Relaxed structures: F-43m BN(110) on Pbca HfO2(011)

6 cells of BN(110) on 1 of HfO2(011), with [1-10] along [100]; the film is strained by +3.9% and −1.4% in the plane and −0.5% along its normal. The learned potential PET-MAD placed the film on the substrate, for up to three pairs of terminations. DFT then relaxed up to 6 Å on each side of the interface, with the rest of the substrate held and the rest of the film rigid, and the same atoms of each slab alone.

The interface (B66Hf32N66O64), relaxed in r2SCAN+rVV10:
228
Lattice="5.037 0 0 0 11.2489 0 0 0 46.08" pbc="T T F"
O 0.531 0.666 6.949
O 2.388 6.559 7.089
O 2.559 3.293 7.736
Hf 1.381 4.963 7.652
Hf 4.285 10.659 7.74
O 0.095 3.296 7.853
O 0.124 8.842 7.886
O 2.68 9.297 8.028
O 4.642 5.66 8.296
Hf 3.68 7.471 8.337
Hf 1.297 1.777 8.436
O 3.07 0.688 8.661
Hf 3.849 3.843 9.328
O 0.369 11.083 9.429
O 2.065 5.073 9.487
Hf 1.353 9.248 9.633
O 2.563 7.576 10.113
O 0.026 7.657 10.097
O 0.064 2.301 10.192
O 2.558 2.433 10.369
O 3.097 10.027 10.623
Hf 3.752 0.721 10.681
O 4.475 5.002 10.959
Hf 1.214 6.138 11.028
Hf 3.833 8.391 11.714
O 0.644 9.457 11.705
Hf 1.23 2.569 12.03
O 1.879 4.489 12.143
O 2.506 0.842 12.344
O 5.025 0.785 12.453
O 2.506 6.882 12.562
O 5.025 6.825 12.67
O 4.375 3.171 12.889
Hf 3.749 5.109 12.968
O 3.181 9.522 13.269
Hf 1.288 10.563 13.292
Hf 3.749 1.519 14.032
O 1.856 2.561 14.056
Hf 1.288 6.974 14.357
O 0.662 8.912 14.436
O 0.012 5.258 14.654
O 2.531 5.201 14.763
O 0.012 0.049 14.872
O 2.531 11.241 14.98
O 3.181 7.588 15.199
Hf 3.807 9.525 15.278
O 4.375 2.689 15.579
Hf 1.23 3.731 15.602
Hf 3.807 5.936 16.343
O 0.662 6.977 16.366
Hf 1.23 0.142 16.667
O 1.856 2.079 16.746
O 2.506 9.674 16.964
O 5.025 9.617 17.073
O 2.506 4.465 17.182
O 5.025 4.408 17.29
O 4.375 0.755 17.509
Hf 3.749 2.692 17.588
O 3.181 7.105 17.889
Hf 1.288 8.147 17.912
O 1.856 0.144 18.676
Hf 3.749 10.352 18.652
Hf 1.288 4.558 18.977
O 0.662 6.495 19.056
O 0.012 2.841 19.274
O 2.531 2.785 19.383
O 0.012 8.881 19.492
O 2.544 8.826 19.631
O 3.148 5.182 19.833
Hf 3.791 7.116 19.962
O 4.417 0.174 20.223
Hf 1.24 1.275 20.187
Hf 3.821 3.574 20.929
O 0.539 4.717 20.996
Hf 1.255 8.897 21.333
O 1.908 10.848 21.383
O 2.338 7.149 21.506
O 2.572 2.013 21.659
O 0.033 2.072 21.723
O 4.869 7.393 21.904
Hf 3.822 0.39 22.233
O 2.771 4.321 22.642
Hf 1.167 5.862 22.667
O 4.746 9.811 22.695
Hf 1.446 2.376 23.336
O 2.099 8.978 23.436
O 0.284 4.045 23.565
O 2.543 0.598 23.77
O 0.025 0.997 23.846
Hf 3.84 8.107 24.024
O 2.515 6.365 24.221
Hf 1.074 10.606 24.211
O 4.953 6.404 24.283
Hf 3.689 4.729 24.451
O 2.493 2.875 24.984
O 4.619 9.641 25.243
N 1.044 0.047 26.425
B 2.335 3.189 26.399
N 1.049 3.984 26.532
N 1.076 7.649 26.545
N 3.583 7.613 26.459
B 4.743 10.474 26.499
N 3.547 0.125 26.557
N 3.628 4.028 26.558
B 2.309 6.932 26.711
B 4.871 6.942 26.719
B 4.878 3.267 26.751
B 2.328 10.686 26.762
B 1.068 1.157 27.634
B 3.567 1.159 27.653
N 2.321 2.081 27.651
N 4.843 2.072 27.665
B 1.069 4.915 27.728
N 2.327 5.83 27.744
B 1.054 8.653 27.734
B 3.587 8.651 27.739
N 2.322 9.537 27.731
B 3.593 4.939 27.766
N 4.851 5.848 27.758
N 4.829 9.537 27.761
N 1.062 0.216 28.992
N 3.584 0.222 29.032
B 2.319 3.015 28.981
B 4.848 3.037 29.038
N 1.067 3.965 29.029
N 3.585 3.963 29.025
N 1.066 7.713 29.048
N 3.579 7.706 29.028
B 2.329 10.548 29.043
B 4.835 10.527 29.009
B 2.319 6.788 29.051
B 4.848 6.791 29.052
B 1.065 1.15 30.285
B 3.583 1.15 30.285
N 2.324 2.088 30.285
N 4.842 2.088 30.285
B 1.065 4.9 30.285
B 3.583 4.9 30.285
N 2.324 5.837 30.285
N 4.842 5.837 30.285
B 1.065 8.65 30.285
B 3.583 8.65 30.285
N 2.324 9.587 30.285
N 4.842 9.587 30.285
N 1.065 0.213 31.555
N 3.583 0.213 31.555
B 2.324 3.025 31.555
B 4.842 3.025 31.555
N 1.065 3.963 31.555
N 3.583 3.963 31.555
B 2.324 6.775 31.555
B 4.842 6.775 31.555
N 1.065 7.712 31.555
N 3.583 7.712 31.555
B 2.324 10.524 31.555
B 4.842 10.524 31.555
B 1.065 1.15 32.825
B 3.583 1.15 32.825
N 2.324 2.088 32.825
N 4.842 2.088 32.825
B 1.065 4.9 32.825
B 3.583 4.9 32.825
N 2.324 5.837 32.825
N 4.842 5.837 32.825
B 1.065 8.65 32.825
B 3.583 8.65 32.825
N 2.324 9.587 32.825
N 4.842 9.587 32.825
N 1.065 0.213 34.096
N 3.583 0.213 34.096
B 2.324 3.025 34.096
B 4.842 3.025 34.096
N 1.065 3.963 34.096
N 3.583 3.963 34.096
B 2.324 6.775 34.096
B 4.842 6.775 34.096
N 1.065 7.712 34.096
N 3.583 7.712 34.096
B 2.324 10.524 34.096
B 4.842 10.524 34.096
B 1.065 1.15 35.366
B 3.583 1.15 35.366
N 2.324 2.088 35.366
N 4.842 2.088 35.366
B 1.065 4.9 35.366
B 3.583 4.9 35.366
N 2.324 5.837 35.366
N 4.842 5.837 35.366
B 1.065 8.65 35.366
B 3.583 8.65 35.366
N 2.324 9.587 35.366
N 4.842 9.587 35.366
N 1.065 0.215 36.622
N 3.583 0.215 36.622
B 2.326 3.031 36.608
B 4.844 3.031 36.608
N 1.065 3.964 36.622
N 3.583 3.964 36.622
B 2.326 6.781 36.608
B 4.844 6.781 36.608
N 1.065 7.714 36.622
N 3.583 7.714 36.622
B 2.326 10.53 36.608
B 4.844 10.53 36.608
N 2.325 2.059 37.937
N 4.844 2.059 37.937
N 2.325 5.809 37.937
N 4.844 5.809 37.937
N 2.325 9.558 37.937
N 4.844 9.558 37.937
B 1.066 1.157 37.951
B 3.584 1.157 37.951
B 1.066 4.907 37.951
B 3.584 4.907 37.951
B 1.066 8.656 37.951
B 3.584 8.656 37.951
B 2.326 3.217 38.919
B 4.845 3.217 38.919
B 2.326 6.967 38.919
B 4.845 6.967 38.919
B 2.326 10.716 38.919
B 4.845 10.716 38.919
N 1.067 0.143 39.131
N 3.586 0.143 39.131
N 1.067 3.893 39.131
N 3.586 3.893 39.131
N 1.067 7.642 39.131
N 3.586 7.642 39.131
